Relaxed surfaces of LiH3Co (Pm-3m)

Miller indices refer to the conventional cell with roughly a = 3.2 Å. A slab's termination, or an adsorbate's site, needn't be the most stable one. Unless it was free, the lattice is the bulk crystal's, which may come from another functional.

A (210) slab (12 Co, 36 H and 12 Li atoms, net moment 12 μB), relaxed in r2SCAN with the first 26 atoms held:
60
Lattice="6.4431 0 0 0 7.2036 0 0 0 22.7043" pbc="T T F"
H 1.611 0 9.911
H 4.832 0 9.911
H 0 3.602 9.911
Co 1.611 3.602 9.911
H 3.222 3.602 9.911
Co 4.832 3.602 9.911
H 1.611 2.161 10.632
H 4.832 2.161 10.632
Li 0 5.763 10.632
Li 3.222 5.763 10.632
H 0 0.72 11.352
Co 1.611 0.72 11.352
H 3.222 0.72 11.352
Co 4.832 0.72 11.352
H 1.611 4.322 11.352
H 4.832 4.322 11.352
Li 0 2.881 12.073
Li 3.222 2.881 12.073
H 1.611 6.483 12.073
H 4.832 6.483 12.073
H 1.611 1.441 12.793
H 4.832 1.441 12.793
H 0 5.043 12.793
Co 1.611 5.043 12.793
H 3.222 5.043 12.793
Co 4.832 5.043 12.793
H 1.377 5.763 7.026
H 5.067 5.763 7.026
Co 0.001 6.845 7.085
H 1.337 0.599 7.613
H 5.108 0.599 7.612
Li 0 4.391 8.012
Li 3.222 4.437 8.021
H 3.222 6.666 8.184
H 1.615 2.973 8.501
H 4.828 2.973 8.501
Co 1.674 6.461 8.497
Co 4.77 6.461 8.497
H 0 6.342 8.762
Li 3.222 1.437 9.225
Li 0 1.461 9.175
H 1.792 5.076 9.27
H 4.652 5.076 9.27
H 1.43 3.569 13.435
H 5.013 3.569 13.434
Li 0 0.004 13.479
Li 3.222 7.183 13.529
H 3.222 2.303 13.942
Co 1.549 2.183 14.208
Co 4.895 2.183 14.207
H 1.606 5.672 14.203
H 4.837 5.672 14.203
H 0 1.978 14.52
Li 0 4.207 14.684
Li 3.222 4.253 14.693
H 1.886 0.842 15.092
H 4.558 0.842 15.092
Co 3.222 1.8 15.62
H 1.846 2.881 15.678
H 4.598 2.881 15.678

A (210) slab (12 Co, 36 H and 12 Li atoms, net moment 12 μB), relaxed in r2SCAN with the first 37 atoms held:
60
Lattice="6.4431 0 0 0 7.2036 0 0 0 22.7043" pbc="T T F"
H 1.377 5.763 5.776
H 5.067 5.763 5.776
Co 0.001 6.845 5.835
H 1.337 0.599 6.363
H 5.108 0.599 6.362
Li 0 4.391 6.762
Li 3.222 4.437 6.771
H 3.222 6.666 6.934
Co 1.674 6.461 7.247
Co 4.77 6.461 7.247
H 1.615 2.973 7.251
H 4.828 2.973 7.251
H 0 6.342 7.512
Li 0 1.461 7.925
Li 3.222 1.437 7.975
H 1.792 5.076 8.02
H 4.652 5.076 8.02
H 1.611 0 8.661
H 4.832 0 8.661
H 0 3.602 8.661
Co 1.611 3.602 8.661
H 3.222 3.602 8.661
Co 4.832 3.602 8.661
H 1.611 2.161 9.382
H 4.832 2.161 9.382
Li 0 5.763 9.382
Li 3.222 5.763 9.382
H 0 0.72 10.102
Co 1.611 0.72 10.102
H 3.222 0.72 10.102
Co 4.832 0.72 10.102
H 1.611 4.322 10.102
H 4.832 4.322 10.102
Li 0 2.881 10.823
Li 3.222 2.881 10.823
H 1.611 6.483 10.823
H 4.832 6.483 10.823
Co 1.598 5.033 11.548
Co 4.845 5.033 11.548
H 0 5.186 11.531
H 1.43 1.382 11.588
H 5.013 1.382 11.588
H 3.222 4.941 11.577
Li 0 0 12.246
H 1.383 3.552 12.167
H 5.06 3.552 12.167
Li 3.222 7.175 12.279
H 3.222 2.269 12.663
Co 1.532 2.182 12.961
Co 4.912 2.182 12.961
H 1.608 5.661 12.959
H 4.835 5.661 12.959
H 0 2.033 13.375
Li 0 4.216 13.44
Li 3.222 4.238 13.44
H 1.871 0.846 13.85
H 4.574 0.846 13.849
Co 3.222 1.798 14.353
H 1.859 2.894 14.413
H 4.585 2.894 14.413

A (210) slab with H added as an adsorbate (12 Co, 37 H and 12 Li atoms, net moment 11 μB), relaxed in r2SCAN with the first 37 atoms held:
61
Lattice="6.4431 0 0 0 7.2036 0 0 0 22.7043" pbc="T T F"
H 1.377 5.763 5.776
H 5.067 5.763 5.776
Co 0.001 6.845 5.835
H 1.337 0.599 6.363
H 5.108 0.599 6.362
Li 0 4.391 6.762
Li 3.222 4.437 6.771
H 3.222 6.666 6.934
Co 1.674 6.461 7.247
Co 4.77 6.461 7.247
H 1.615 2.973 7.251
H 4.828 2.973 7.251
H 0 6.342 7.512
Li 0 1.461 7.925
Li 3.222 1.437 7.975
H 1.792 5.076 8.02
H 4.652 5.076 8.02
H 1.611 0 8.661
H 4.832 0 8.661
H 0 3.602 8.661
Co 1.611 3.602 8.661
H 3.222 3.602 8.661
Co 4.832 3.602 8.661
H 1.611 2.161 9.382
H 4.832 2.161 9.382
Li 0 5.763 9.382
Li 3.222 5.763 9.382
H 0 0.72 10.102
Co 1.611 0.72 10.102
H 3.222 0.72 10.102
Co 4.832 0.72 10.102
H 1.611 4.322 10.102
H 4.832 4.322 10.102
Li 0 2.881 10.823
Li 3.222 2.881 10.823
H 1.611 6.483 10.823
H 4.832 6.483 10.823
Co 1.596 5.035 11.548
Co 4.847 5.035 11.548
H 0 5.194 11.52
H 1.39 1.402 11.566
H 5.053 1.403 11.565
H 3.221 4.917 11.599
H 1.363 3.579 12.187
H 5.08 3.579 12.188
Li 6.442 7.193 12.233
Li 3.222 7.153 12.303
H 3.222 2.247 12.662
Co 1.516 2.181 12.956
Co 4.927 2.182 12.956
H 1.599 5.667 12.955
H 4.844 5.667 12.955
H -0.001 2.082 13.41
Li 0 4.247 13.473
Li 3.222 4.234 13.498
H 1.945 0.814 13.857
H 4.5 0.814 13.855
Co 3.222 1.742 14.29
H 1.935 2.832 14.434
H 4.51 2.833 14.433
H 3.222 1.239 15.662

A (210) slab with H added as an adsorbate (12 Co, 37 H and 12 Li atoms, net moment 13 μB), relaxed in r2SCAN with the first 37 atoms held:
61
Lattice="6.4431 0 0 0 7.2036 0 0 0 22.7043" pbc="T T F"
H 1.377 5.763 5.776
H 5.067 5.763 5.776
Co 0.001 6.845 5.835
H 1.337 0.599 6.363
H 5.108 0.599 6.362
Li 0 4.391 6.762
Li 3.222 4.437 6.771
H 3.222 6.666 6.934
Co 1.674 6.461 7.247
Co 4.77 6.461 7.247
H 1.615 2.973 7.251
H 4.828 2.973 7.251
H 0 6.342 7.512
Li 0 1.461 7.925
Li 3.222 1.437 7.975
H 1.792 5.076 8.02
H 4.652 5.076 8.02
H 1.611 0 8.661
H 4.832 0 8.661
H 0 3.602 8.661
Co 1.611 3.602 8.661
H 3.222 3.602 8.661
Co 4.832 3.602 8.661
H 1.611 2.161 9.382
H 4.832 2.161 9.382
Li 0 5.763 9.382
Li 3.222 5.763 9.382
H 0 0.72 10.102
Co 1.611 0.72 10.102
H 3.222 0.72 10.102
Co 4.832 0.72 10.102
H 1.611 4.322 10.102
H 4.832 4.322 10.102
Li 0 2.881 10.823
Li 3.222 2.881 10.823
H 1.611 6.483 10.823
H 4.832 6.483 10.823
Co 1.606 5.033 11.548
Co 4.838 5.03 11.546
H 6.442 5.096 11.471
H 1.529 1.415 11.593
H 4.886 1.411 11.597
H 3.224 4.926 11.576
Li 6.441 7.076 12.002
H 1.454 3.576 12.225
H 4.955 3.576 12.231
Li 3.234 7.188 12.328
H 3.098 2.239 12.768
H 1.598 5.697 12.961
H 4.85 5.702 12.952
Co 1.408 2.162 13.075
Co 5.1 2.154 13.098
H 0.032 1.301 13.166
Li 0 4.539 13.405
Li 3.233 4.246 13.456
H 0.031 2.734 13.738
H 1.969 0.837 13.994
H 4.485 0.821 14.006
Co 3.243 1.836 14.341
H 1.979 2.897 14.527
H 4.479 2.906 14.539

A (210) slab with H added as an adsorbate (12 Co, 37 H and 12 Li atoms, net moment 13 μB), relaxed in r2SCAN with the first 37 atoms held:
61
Lattice="6.4431 0 0 0 7.2036 0 0 0 22.7043" pbc="T T F"
H 1.377 5.763 5.776
H 5.067 5.763 5.776
Co 0.001 6.845 5.835
H 1.337 0.599 6.363
H 5.108 0.599 6.362
Li 0 4.391 6.762
Li 3.222 4.437 6.771
H 3.222 6.666 6.934
Co 1.674 6.461 7.247
Co 4.77 6.461 7.247
H 1.615 2.973 7.251
H 4.828 2.973 7.251
H 0 6.342 7.512
Li 0 1.461 7.925
Li 3.222 1.437 7.975
H 1.792 5.076 8.02
H 4.652 5.076 8.02
H 1.611 0 8.661
H 4.832 0 8.661
H 0 3.602 8.661
Co 1.611 3.602 8.661
H 3.222 3.602 8.661
Co 4.832 3.602 8.661
H 1.611 2.161 9.382
H 4.832 2.161 9.382
Li 0 5.763 9.382
Li 3.222 5.763 9.382
H 0 0.72 10.102
Co 1.611 0.72 10.102
H 3.222 0.72 10.102
Co 4.832 0.72 10.102
H 1.611 4.322 10.102
H 4.832 4.322 10.102
Li 0 2.881 10.823
Li 3.222 2.881 10.823
H 1.611 6.483 10.823
H 4.832 6.483 10.823
Co 1.602 5.035 11.547
Co 4.842 5.034 11.546
H 6.442 5.095 11.458
H 1.698 1.418 11.595
H 4.737 1.418 11.599
H 3.224 4.926 11.585
Li 0 7.016 12.112
H 1.438 3.587 12.221
H 4.992 3.586 12.221
Li 3.225 7.171 12.326
H 0.01 1.645 12.453
H 3.166 2.256 12.76
Co 1.408 2.17 13.042
Co 5.058 2.164 13.05
H 1.576 5.697 12.96
H 4.869 5.699 12.954
Li 3.225 4.235 13.443
Li 0.001 4.441 13.413
H 0.011 2.518 13.86
H 1.936 0.811 13.969
H 4.506 0.803 13.976
Co 3.23 1.793 14.318
H 1.978 2.886 14.491
H 4.468 2.892 14.492
